Relaxed structures from a DFT study of these cases:
- a Ga dangling bond (backed by three N) with added F near the interface of SiO2 on the polar faces of GaN
- a Ga dangling bond (backed by three N) near the interface of SiO2 on the polar faces of GaN

They can include metastable forms and reference structures, such as a clean host or a free molecule. Learned potentials proposed many of the starting structures, and made any amorphous part.

A periodic cell (FGa79H6N75O73Si33, charge +1), relaxed in r2SCAN:
267
Lattice="11.4786 0 0 -0.4415 11.4701 0 0.483 -0.349 25.1699" pbc="T T T"
N 2.286 8.799 0.421
N 8.451 7.168 0.468
N 9.391 4.115 0.645
N 5.402 7.983 0.625
N 4.576 11.049 0.568
N 3.181 5.69 0.654
N 0.094 6.429 0.689
N 1.862 0.405 0.827
N 0.987 3.416 0.821
N 6.233 4.829 0.765
N 10.693 9.505 0.821
N 7.716 10.283 0.836
N 10.304 1.128 0.879
N 7.189 1.86 0.894
N 4.082 2.666 0.961
Ga 8.048 5.39 1.154
Ga 1.851 7.018 1.241
Ga 4.056 9.288 1.201
Ga 6.742 0.029 1.341
Ga 3.693 0.806 1.3
Ga 11.11 4.692 1.344
Ga 4.941 6.195 1.264
Ga 10.235 7.682 1.252
Ga 7.183 8.48 1.32
Ga 1.01 10.034 1.303
Ga 8.983 2.38 1.396
Ga 2.731 3.963 1.388
Ga 0.549 1.651 1.48
Ga 5.856 3.097 1.48
Ga 9.443 10.833 1.483
N 8.108 5.455 3.134
N 4.923 6.236 3.196
N 1.88 6.992 3.237
N 4.084 9.245 3.215
N 6.737 0.027 3.302
N 3.656 0.804 3.284
N 2.728 3.945 3.326
N 11.123 4.679 3.308
N 10.225 7.719 3.251
N 7.169 8.448 3.287
N 1.002 10.008 3.269
N 0.574 1.629 3.403
N 8.962 2.393 3.351
N 9.4 10.791 3.41
N 5.849 3.125 3.483
Ga 6.313 4.986 3.514
Ga 1.887 0.309 3.947
Ga 7.239 1.778 3.912
Ga 3.979 2.598 3.897
Ga 9.351 4.2 3.945
Ga 3.207 5.726 3.93
Ga 0.105 6.477 3.905
Ga 2.334 8.761 3.924
Ga 10.724 9.482 3.946
Ga 4.528 11.007 3.938
Ga 10.286 1.113 4.012
Ga 0.966 3.432 3.982
Ga 8.49 7.181 3.974
Ga 5.395 7.969 3.958
Ga 7.625 10.229 3.963
F 6.469 5.578 5.294
N 1.859 0.319 5.903
N 7.22 1.755 5.854
N 3.955 2.576 5.854
N 0.965 3.432 5.916
N 9.304 4.212 5.908
N 3.271 5.701 5.891
N 0.129 6.481 5.881
N 2.344 8.779 5.89
N 10.728 9.501 5.9
N 7.633 10.229 5.923
N 4.535 11.022 5.906
N 10.273 1.121 5.957
N 8.487 7.159 5.962
N 5.405 7.931 5.955
Ga 5.777 2.916 6.083
Ga 3.608 0.793 6.543
Ga 8.934 2.413 6.524
Ga 2.721 3.96 6.542
Ga 11.114 4.706 6.534
Ga 1.917 6.992 6.512
Ga 9.406 10.774 6.545
Ga 6.754 0.016 6.561
Ga 0.582 1.636 6.557
Ga 10.251 7.739 6.558
Ga 7.18 8.461 6.603
Ga 4.111 9.24 6.587
Ga 0.997 10.023 6.577
Ga 8.001 5.38 6.774
Ga 4.969 6.132 6.759
N 6.134 4.335 7.173
N 8.943 2.498 8.447
N 1.941 7.064 8.442
N 6.77 0.199 8.508
N 3.67 0.962 8.483
N 0.619 1.687 8.511
N 5.911 3.504 8.489
N 2.72 4.057 8.479
N 11.147 4.735 8.478
N 10.287 7.83 8.511
N 9.444 10.832 8.493
N 7.205 8.592 8.574
N 4.131 9.365 8.556
N 1.036 10.118 8.553
N 8.083 5.585 8.71
N 4.979 6.367 8.69
Ga 10.28 1.194 9.013
Ga 4.075 2.814 9.016
Ga 0.17 6.543 9.02
Ga 7.19 2.032 9.087
Ga 4.554 11.179 9.128
Ga 1.928 0.43 9.227
Ga 0.984 3.478 9.187
Ga 9.403 4.252 9.192
Ga 3.205 5.811 9.245
Ga 2.348 8.821 9.161
Ga 10.769 9.576 9.222
Ga 7.685 10.386 9.18
Ga 8.553 7.36 9.271
Ga 5.463 8.118 9.278
Ga 6.305 5.164 9.443
N 10.245 1.225 10.887
N 4.044 2.818 10.903
N 0.24 6.558 10.886
N 7.13 2.021 11.04
N 9.382 4.244 11.12
N 2.39 8.838 11.108
N 7.753 10.418 11.123
N 4.55 11.204 11.104
N 0.922 3.464 11.207
N 3.232 5.801 11.162
N 8.536 7.33 11.243
N 1.953 0.457 11.278
N 5.492 8.118 11.295
N 10.812 9.534 11.26
N 6.24 5.03 11.39
Ga 4.133 9.406 11.532
Ga 11.136 4.881 11.641
Ga 6.814 0.218 11.696
Ga 3.772 1.111 11.72
Ga 0.446 1.61 11.714
Ga 8.934 2.451 11.673
Ga 10.381 7.642 11.716
Ga 9.553 10.952 11.689
Ga 5.745 3.176 11.761
Ga 2.742 4.021 11.801
Ga 1.9 7.046 11.826
Ga 8.063 5.507 11.85
Ga 7.287 8.677 11.93
Ga 1.115 10.084 11.929
Ga 4.911 6.337 12.045
O 10.668 6.087 13.09
O 10.98 0.39 13.184
O 4.902 2.1 13.196
H 2.76 3.878 13.32
H 1.676 7.004 13.332
O 6.667 -0.116 13.436
O 8.935 2.025 13.432
O 8.232 5.335 13.627
O 7.432 8.989 13.715
O 1.487 9.82 13.671
O 4.795 6.439 13.855
Si 9.837 0.978 14.262
Si 9.658 5.622 14.295
Si 7.091 10.414 14.416
Si 4.984 2.473 14.812
O 8.52 11.169 14.753
O 6.083 3.684 14.868
O 10.2 4.29 14.997
O 3.129 8.116 14.969
Si 2.39 9.553 14.968
O 3.573 10.679 14.954
Si 3.912 6.718 15.182
O 3.533 2.953 15.328
O 9.662 6.873 15.32
O 2.81 5.515 15.356
O 10.593 1.718 15.478
O 5.455 1.243 15.733
O 1.012 3.503 15.737
O 6.121 10.294 15.72
Si 10.92 3.23 15.975
Si 2.518 4.044 15.965
O 7.38 5.891 16.048
Si 4.753 11.126 15.982
Si 6.795 4.36 16.168
O 1.535 9.676 16.319
Si 8.535 6.983 16.465
O 4.768 6.828 16.59
O 7.922 3.338 16.707
O 8.19 8.556 16.681
O 10.496 9.914 16.86
O 5.632 4.478 17.299
O 10.361 3.367 17.505
O 2.684 4.111 17.548
Si 0.487 9.633 17.519
Si 9.025 9.687 17.506
O 4.238 10.854 17.489
O 8.103 11.002 17.7
Si 5.274 5.958 17.885
O 9.127 6.498 17.891
Si 8.822 3.227 18.062
O 0.531 8.183 18.268
O 0.885 10.81 18.578
O 6.607 6.457 18.705
O 8.564 1.845 18.841
Si 2.764 4.879 18.949
Si 4.873 -0.15 19.029
Si 8.005 0.341 19.013
O 4.084 5.825 18.966
O 9.4 9.235 19.026
O 8.355 4.384 19.107
Si 8.137 5.992 19.075
O 6.414 0.301 19.171
O 1.468 5.82 19.187
O 3.977 1.18 19.297
Si 0.99 7.319 19.566
O 2.898 3.68 20.006
O 4.022 10.062 19.996
Si 1.187 -0.116 20.103
O 2.254 8.077 20.227
O 1.63 1.427 20.312
Si 3.112 2.115 20.311
Si 9.434 10.127 20.386
O 8.149 11.101 20.358
O 8.591 6.641 20.474
O 11.231 7.154 20.622
O 10.695 11.122 20.555
Si 2.869 9.394 20.934
O 1.7 10.501 21.088
Si 9.779 7.377 21.287
O 9.479 8.958 21.491
O 3.946 2.18 21.697
O 5.36 0.01 22.299
O 3.24 8.922 22.46
Si 4.82 1.427 22.802
O 9.684 6.735 22.808
O 5.734 8.904 23.315
O 4.918 4.424 23.483
O 11.052 4.529 23.483
O 2.309 4.991 23.493
O 1.121 7.587 23.48
O 6.026 2.178 23.607
O 9.766 2.154 23.571
O 8.355 4.351 23.632
O 6.975 6.5 23.62
O 1.113 1.142 23.706
Ga 5.592 10.632 23.729
O 7.773 -0.294 23.827
O 4.271 6.864 23.752
O 8.278 8.591 23.797
Si 2.274 8.653 23.752
O 9.904 10.584 23.817
O 3.695 0.944 23.943
Ga 6.594 3.946 23.935
Ga 0.743 5.841 23.882
Si 8.526 7.014 23.901
O 1.591 10.134 23.869
Si 9.796 3.693 23.994
Si 3.753 5.338 24.026
Si 5.735 7.515 24.018
Ga 10.85 0.826 24.065
Si 2.289 0.212 24.233
Si 8.435 10.111 24.233
H 7.632 1.482 25.035
H 1.465 3.008 24.967
H 11.121 9.273 24.974
H 4.663 2.344 25.114

A periodic cell (FGa79H6N75O73Si33, net moment 1 μB), relaxed in r2SCAN:
267
Lattice="11.4786 0 0 -0.4415 11.4701 0 0.483 -0.349 25.1699" pbc="T T T"
N 2.301 8.845 0.426
N 8.458 7.208 0.459
N 9.419 4.148 0.615
N 5.389 8.011 0.628
N 4.603 11.111 0.588
N 6.227 4.871 0.681
N 3.232 5.73 0.694
N 0.126 6.468 0.685
N 1.894 0.456 0.846
N 1.024 3.465 0.842
N 10.712 9.574 0.798
N 7.73 10.415 0.774
N 10.325 1.189 0.877
N 7.199 1.939 0.881
N 4.117 2.719 0.963
Ga 8.017 5.373 1.112
Ga 10.275 7.74 1.169
Ga 7.159 8.618 1.183
Ga 4.073 9.347 1.212
Ga 3.726 0.88 1.347
Ga 11.127 4.729 1.339
Ga 1.889 7.055 1.25
Ga 1.033 10.087 1.316
Ga 6.757 0.131 1.378
Ga 8.986 2.428 1.416
Ga 2.774 3.996 1.433
Ga 5.009 6.206 1.353
Ga 0.57 1.702 1.494
Ga 5.884 3.199 1.524
Ga 9.453 10.897 1.473
N 8.083 5.392 3.065
N 7.16 8.625 3.101
N 1.897 7.041 3.239
N 10.253 7.771 3.211
N 4.096 9.31 3.217
N 6.75 0.13 3.338
N 3.681 0.887 3.329
N 11.154 4.717 3.303
N 5.003 6.258 3.298
N 1.017 10.061 3.278
N 0.585 1.675 3.416
N 8.959 2.425 3.373
N 5.875 3.201 3.437
N 2.773 3.977 3.367
N 9.421 10.844 3.4
Ga 8.447 7.235 3.454
Ga 9.377 4.234 3.931
Ga 3.234 5.771 3.942
Ga 0.122 6.511 3.897
Ga 5.455 8.049 3.93
Ga 2.354 8.81 3.929
Ga 10.735 9.54 3.944
Ga 7.635 10.315 3.944
Ga 1.914 0.373 3.963
Ga 10.29 1.165 4.023
Ga 7.19 1.905 4.008
Ga 4.093 2.68 4.003
Ga 1.006 3.472 3.995
Ga 6.357 5.018 3.992
Ga 4.544 11.073 3.96
F 7.298 6.901 4.869
N 1.891 0.381 5.919
N 7.173 1.895 5.949
N 0.988 3.461 5.93
N 9.353 4.253 5.899
N 3.241 5.754 5.893
N 0.146 6.515 5.874
N 5.392 8.075 5.937
N 2.337 8.825 5.897
N 10.754 9.563 5.9
N 7.63 10.287 5.915
N 4.539 11.086 5.93
N 10.278 1.151 5.972
N 4.065 2.678 5.956
N 6.293 4.937 5.971
Ga 8.934 2.446 6.54
Ga 11.134 4.729 6.535
Ga 1.929 7.027 6.511
N 8.591 7.292 6.54
Ga 6.754 0.11 6.572
Ga 3.646 0.886 6.563
Ga 0.587 1.668 6.57
Ga 5.842 3.179 6.582
Ga 2.748 3.988 6.56
Ga 4.997 6.261 6.585
Ga 10.395 7.817 6.612
Ga 4.089 9.315 6.597
Ga 1.02 10.088 6.582
Ga 9.402 10.804 6.557
Ga 8.026 5.445 6.696
Ga 7.14 8.565 6.674
N 1.932 7.031 8.443
N 6.761 0.124 8.537
N 3.638 0.886 8.518
N 0.6 1.656 8.53
N 8.919 2.439 8.474
N 5.832 3.201 8.532
N 2.714 3.998 8.505
N 11.131 4.703 8.484
N 9.424 10.794 8.511
N 4.99 6.258 8.56
N 10.301 7.796 8.573
N 7.162 8.57 8.639
N 4.111 9.308 8.575
N 1.01 10.085 8.564
N 8.016 5.455 8.659
Ga 10.263 1.157 9.03
Ga 0.177 6.493 9.039
Ga 4.039 2.71 9.083
Ga 4.542 11.12 9.147
Ga 1.905 0.387 9.239
Ga 7.16 1.932 9.151
Ga 0.972 3.446 9.194
Ga 9.377 4.19 9.179
Ga 3.216 5.758 9.194
Ga 8.503 7.268 9.217
Ga 2.325 8.784 9.162
Ga 7.667 10.343 9.22
Ga 6.243 4.955 9.288
Ga 5.433 8.013 9.258
Ga 10.749 9.551 9.251
N 10.23 1.168 10.911
N 0.232 6.499 10.9
N 3.981 2.746 10.967
N 7.123 1.942 11.103
N 9.364 4.182 11.113
N 3.224 5.752 11.12
N 2.364 8.786 11.111
N 4.532 11.14 11.134
N 0.901 3.415 11.22
N 8.508 7.256 11.208
N 7.74 10.363 11.164
N 1.924 0.394 11.298
N 6.205 4.938 11.296
N 5.469 8.037 11.277
N 10.787 9.48 11.282
Ga 4.117 9.332 11.517
Ga 11.11 4.824 11.641
Ga 6.793 0.151 11.737
Ga 0.432 1.562 11.718
Ga 8.918 2.396 11.697
Ga 10.349 7.58 11.688
Ga 9.536 10.899 11.719
Ga 3.741 1.035 11.758
Ga 5.714 3.102 11.753
Ga 2.715 3.986 11.81
Ga 8.015 5.433 11.792
Ga 1.897 6.986 11.814
Ga 7.267 8.603 11.917
Ga 1.092 10.025 11.935
Ga 4.905 6.25 11.995
O 10.638 6.028 13.083
O 10.962 0.325 13.213
O 4.879 2.031 13.225
H 2.718 3.93 13.335
H 1.69 6.927 13.323
O 6.641 -0.169 13.478
O 8.928 1.972 13.46
O 8.182 5.29 13.584
O 7.393 8.923 13.713
O 1.469 9.77 13.678
O 4.79 6.352 13.819
Si 9.822 0.916 14.283
Si 9.604 5.568 14.263
Si 7.071 10.345 14.432
Si 4.96 2.422 14.825
O 8.503 11.101 14.77
O 6.059 3.636 14.877
O 3.163 8.08 14.924
O 10.139 4.239 14.987
Si 2.393 9.501 14.954
O 3.558 10.646 14.954
Si 3.921 6.667 15.143
O 3.51 2.912 15.342
O 9.623 6.826 15.284
O 2.801 5.486 15.352
O 10.575 1.669 15.499
O 0.979 3.488 15.703
O 6.102 10.236 15.742
O 5.437 1.202 15.761
Si 2.49 4.014 15.948
Si 10.891 3.196 15.959
O 7.359 5.852 16.036
Si 4.738 11.082 15.987
Si 6.775 4.32 16.165
O 1.544 9.589 16.313
Si 8.513 6.95 16.44
O 4.775 6.788 16.556
O 7.906 3.306 16.707
O 8.185 8.529 16.656
O 10.498 9.882 16.843
O 5.619 4.442 17.303
O 10.349 3.35 17.496
O 2.632 4.086 17.535
Si 0.488 9.601 17.506
Si 9.02 9.662 17.48
O 4.207 10.808 17.489
O 8.108 10.984 17.675
Si 5.264 5.931 17.865
O 9.11 6.472 17.866
Si 8.813 3.207 18.057
O 0.517 8.168 18.283
O 0.896 10.798 18.538
O 6.595 6.433 18.691
O 8.557 1.824 18.833
Si 2.742 4.86 18.929
O 4.061 5.81 18.931
Si 4.86 -0.171 19.017
Si 7.996 0.319 18.987
O 9.38 9.207 19.002
O 6.405 0.277 19.131
O 8.347 4.367 19.1
Si 8.128 5.975 19.06
O 1.453 5.803 19.186
O 3.977 1.168 19.278
Si 0.989 7.304 19.574
O 2.887 3.664 19.985
O 4.011 10.054 19.999
Si 1.179 -0.134 20.066
O 2.263 8.051 20.226
O 1.628 1.405 20.284
Si 3.108 2.1 20.293
O 8.129 11.075 20.332
O 8.591 6.635 20.449
Si 9.421 10.114 20.353
O 10.678 11.118 20.486
O 11.23 7.142 20.629
Si 2.859 9.38 20.933
O 1.665 10.465 21.058
Si 9.771 7.374 21.275
O 9.477 8.957 21.466
O 3.936 2.177 21.676
O 5.336 0.017 22.304
O 3.239 8.93 22.454
Si 4.827 1.452 22.79
O 9.667 6.761 22.796
O 5.726 8.949 23.359
O 6.048 2.212 23.547
O 9.814 2.206 23.516
O 4.92 4.457 23.455
O 11.062 4.594 23.454
O 2.329 5.006 23.544
O 1.127 7.632 23.493
O 8.367 4.379 23.604
O 6.977 6.565 23.606
O 7.789 -0.237 23.719
O 1.149 1.189 23.719
Ga 5.607 10.688 23.749
O 4.261 6.891 23.752
Si 2.29 8.69 23.767
O 8.313 8.653 23.808
O 9.931 10.658 23.763
Ga 6.597 3.974 23.922
Ga 0.771 5.876 23.887
Si 8.527 7.066 23.895
O 1.636 10.187 23.87
O 3.719 1.004 23.955
Si 9.816 3.738 23.967
Si 5.718 7.545 24.032
Ga 10.881 0.892 24.068
Si 3.78 5.359 24.062
Si 8.457 10.202 24.179
Si 2.324 0.263 24.256
H 7.643 1.557 25.025
H 1.523 3.056 24.988
H 11.149 9.367 24.952
H 4.682 2.391 25.118

A periodic cell (FGa79H6N75O73Si33, net moment 1 μB), relaxed in r2SCAN:
267
Lattice="11.4786 0 0 -0.4415 11.4701 0 0.483 -0.349 25.1699" pbc="T T T"
N 2.284 8.798 0.412
N 8.45 7.167 0.462
N 9.389 4.114 0.634
N 3.181 5.687 0.643
N 5.401 7.981 0.616
N 4.575 11.047 0.559
N 6.233 4.828 0.746
N 0.092 6.427 0.681
N 1.861 0.404 0.818
N 0.986 3.414 0.813
N 10.691 9.503 0.813
N 7.715 10.283 0.825
N 10.303 1.128 0.871
N 7.189 1.858 0.878
N 4.079 2.664 0.945
Ga 8.046 5.388 1.151
Ga 1.85 7.015 1.238
Ga 4.055 9.287 1.198
Ga 6.741 0.03 1.339
Ga 3.693 0.806 1.298
Ga 11.108 4.69 1.342
Ga 4.941 6.192 1.258
Ga 10.235 7.681 1.252
Ga 7.182 8.479 1.318
Ga 1.008 10.032 1.301
Ga 8.98 2.379 1.393
Ga 2.731 3.96 1.386
Ga 0.548 1.65 1.477
Ga 5.855 3.095 1.466
Ga 9.442 10.832 1.479
N 8.106 5.451 3.125
N 4.924 6.231 3.185
N 1.879 6.988 3.226
N 10.224 7.716 3.243
N 4.084 9.243 3.202
N 6.737 0.028 3.293
N 3.656 0.804 3.274
N 8.959 2.391 3.343
N 2.73 3.941 3.319
N 11.122 4.676 3.3
N 7.17 8.446 3.277
N 1.001 10.007 3.26
N 0.573 1.627 3.396
N 9.4 10.789 3.4
N 5.849 3.12 3.453
Ga 6.311 4.979 3.515
Ga 1.887 0.308 3.946
Ga 7.232 1.781 3.912
Ga 3.987 2.597 3.898
Ga 9.35 4.198 3.946
Ga 3.208 5.723 3.929
Ga 0.105 6.475 3.905
Ga 2.334 8.758 3.92
Ga 10.724 9.48 3.946
Ga 4.528 11.005 3.935
Ga 10.284 1.111 4.011
Ga 0.967 3.429 3.981
Ga 8.488 7.178 3.975
Ga 5.395 7.965 3.955
Ga 7.625 10.228 3.963
F 6.47 5.575 5.282
N 7.218 1.753 5.848
N 3.958 2.572 5.848
N 1.859 0.315 5.894
N 10.273 1.118 5.95
N 0.966 3.429 5.909
N 9.305 4.209 5.903
N 3.271 5.698 5.882
N 0.129 6.478 5.873
N 5.405 7.929 5.938
N 2.344 8.775 5.875
N 10.729 9.498 5.893
N 7.634 10.225 5.913
N 4.536 11.02 5.891
N 8.487 7.156 5.955
Ga 5.774 2.899 6.124
Ga 3.609 0.784 6.547
Ga 8.935 2.409 6.526
Ga 2.723 3.957 6.543
Ga 11.116 4.704 6.537
Ga 1.919 6.992 6.515
Ga 9.407 10.769 6.547
Ga 6.752 0.008 6.563
Ga 0.583 1.631 6.559
Ga 10.25 7.736 6.561
Ga 7.176 8.457 6.609
Ga 4.112 9.236 6.585
Ga 1 10.018 6.58
Ga 8 5.377 6.779
Ga 4.966 6.139 6.763
N 6.139 4.344 7.167
N 8.946 2.496 8.444
N 1.945 7.063 8.435
N 6.771 0.195 8.495
N 3.674 0.954 8.476
N 0.619 1.683 8.507
N 5.913 3.504 8.484
N 2.722 4.051 8.474
N 11.149 4.733 8.475
N 10.287 7.827 8.507
N 4.134 9.359 8.525
N 1.042 10.112 8.542
N 9.449 10.829 8.487
N 7.2 8.589 8.566
N 8.085 5.584 8.709
N 4.977 6.372 8.682
Ga 10.28 1.189 9.016
Ga 4.073 2.804 9.019
Ga 0.177 6.545 9.022
Ga 7.192 2.024 9.09
Ga 1.932 0.42 9.226
Ga 0.985 3.474 9.188
Ga 9.404 4.252 9.196
Ga 3.208 5.812 9.244
Ga 2.375 8.825 9.188
Ga 10.779 9.573 9.223
Ga 7.683 10.38 9.174
Ga 4.553 11.149 9.154
Ga 8.547 7.363 9.274
Ga 5.442 8.134 9.317
Ga 6.299 5.172 9.447
N 10.246 1.219 10.888
N 4.042 2.811 10.903
N 0.242 6.548 10.886
N 7.14 2.023 11.034
N 9.387 4.241 11.121
N 2.405 8.83 11.095
N 7.755 10.415 11.111
N 4.561 11.191 11.084
N 0.925 3.456 11.202
N 3.238 5.792 11.156
N 8.547 7.327 11.244
N 1.953 0.446 11.268
N 5.505 8.104 11.271
N 10.816 9.534 11.252
N 6.242 5.023 11.391
Ga 11.143 4.876 11.641
Ga 6.795 0.205 11.668
Ga 3.79 1.079 11.688
Ga 0.452 1.597 11.708
Ga 8.935 2.446 11.675
Ga 10.39 7.646 11.703
Ga 9.552 10.941 11.686
Ga 5.747 3.17 11.756
Ga 2.747 4.02 11.799
Ga 8.065 5.506 11.846
Ga 1.917 7.065 11.812
Ga 7.266 8.671 11.912
Ga 4.133 9.405 11.906
Ga 1.147 10.056 11.918
Ga 4.92 6.363 12.031
O 10.685 6.07 13.1
O 10.975 0.385 13.187
O 4.907 2.12 13.198
H 2.741 3.88 13.319
H 1.689 6.978 13.318
O 6.734 -0.012 13.435
O 8.974 2.065 13.445
O 8.236 5.34 13.627
O 7.444 9.037 13.691
O 1.422 9.806 13.691
O 4.783 6.435 13.854
Si 9.848 0.989 14.266
Si 9.662 5.625 14.295
Si 7.098 10.456 14.397
Si 4.986 2.48 14.807
O 8.526 11.194 14.789
O 6.089 3.688 14.882
O 10.185 4.307 15.04
O 3.117 8.123 15.012
Si 2.369 9.556 14.959
O 3.523 10.712 14.989
Si 3.909 6.729 15.178
O 3.537 2.965 15.332
O 9.656 6.886 15.314
O 2.807 5.527 15.374
O 10.611 1.724 15.487
O 5.445 1.253 15.742
O 1.012 3.519 15.748
O 6.103 10.307 15.684
Si 10.923 3.235 15.986
Si 2.521 4.052 15.966
Si 4.739 11.135 15.974
O 7.385 5.886 16.059
Si 6.799 4.356 16.179
O 1.515 9.673 16.321
Si 8.535 6.986 16.463
O 4.777 6.826 16.59
O 7.925 3.333 16.724
O 8.177 8.555 16.69
O 10.477 9.927 16.874
O 5.642 4.476 17.316
O 10.368 3.358 17.523
Si 0.473 9.64 17.517
Si 9.004 9.692 17.511
O 4.264 10.854 17.497
O 2.691 4.105 17.553
O 8.075 11.001 17.717
Si 5.278 5.961 17.884
O 9.131 6.503 17.891
Si 8.828 3.226 18.074
O 0.513 8.193 18.279
O 0.879 10.816 18.577
O 6.61 6.461 18.712
O 8.568 1.847 18.862
Si 2.768 4.883 18.946
Si 4.873 -0.142 19.031
Si 7.997 0.348 19.032
O 4.088 5.829 18.968
O 9.38 9.237 19.031
O 8.363 4.389 19.115
Si 8.141 5.996 19.073
O 6.407 0.323 19.206
O 1.472 5.827 19.18
O 3.965 1.183 19.289
Si 0.988 7.323 19.563
O 2.894 3.687 20.011
O 4.017 10.069 19.999
Si 1.181 -0.111 20.1
O 2.251 8.082 20.226
O 1.623 1.433 20.311
Si 3.107 2.12 20.305
Si 9.43 10.128 20.389
O 8.144 11.102 20.374
O 8.593 6.646 20.473
O 11.235 7.145 20.626
O 10.69 11.127 20.552
Si 2.865 9.4 20.933
O 1.693 10.506 21.087
Si 9.783 7.376 21.288
O 9.493 8.959 21.492
O 3.946 2.177 21.689
O 5.362 0.005 22.293
O 3.237 8.927 22.458
Si 4.82 1.423 22.793
O 9.686 6.735 22.808
O 5.734 8.902 23.305
O 4.918 4.425 23.468
O 11.052 4.528 23.472
O 2.309 4.992 23.482
O 1.121 7.584 23.471
O 6.024 2.178 23.593
O 9.771 2.153 23.556
O 8.355 4.345 23.613
O 6.976 6.501 23.611
O 1.113 1.14 23.696
O 4.271 6.862 23.742
Ga 5.589 10.629 23.727
O 7.772 -0.297 23.812
O 8.279 8.591 23.787
Si 2.271 8.652 23.75
O 9.902 10.586 23.807
O 3.692 0.938 23.93
Ga 6.594 3.947 23.928
Ga 0.742 5.839 23.879
Si 8.526 7.016 23.898
O 1.583 10.132 23.862
Si 9.795 3.692 23.984
Si 3.754 5.336 24.018
Si 5.735 7.514 24.012
Ga 10.85 0.826 24.062
Si 2.287 0.21 24.227
Si 8.435 10.112 24.226
H 7.637 1.476 25.02
H 1.464 3.007 24.96
H 11.12 9.269 24.965
H 4.653 2.342 25.099
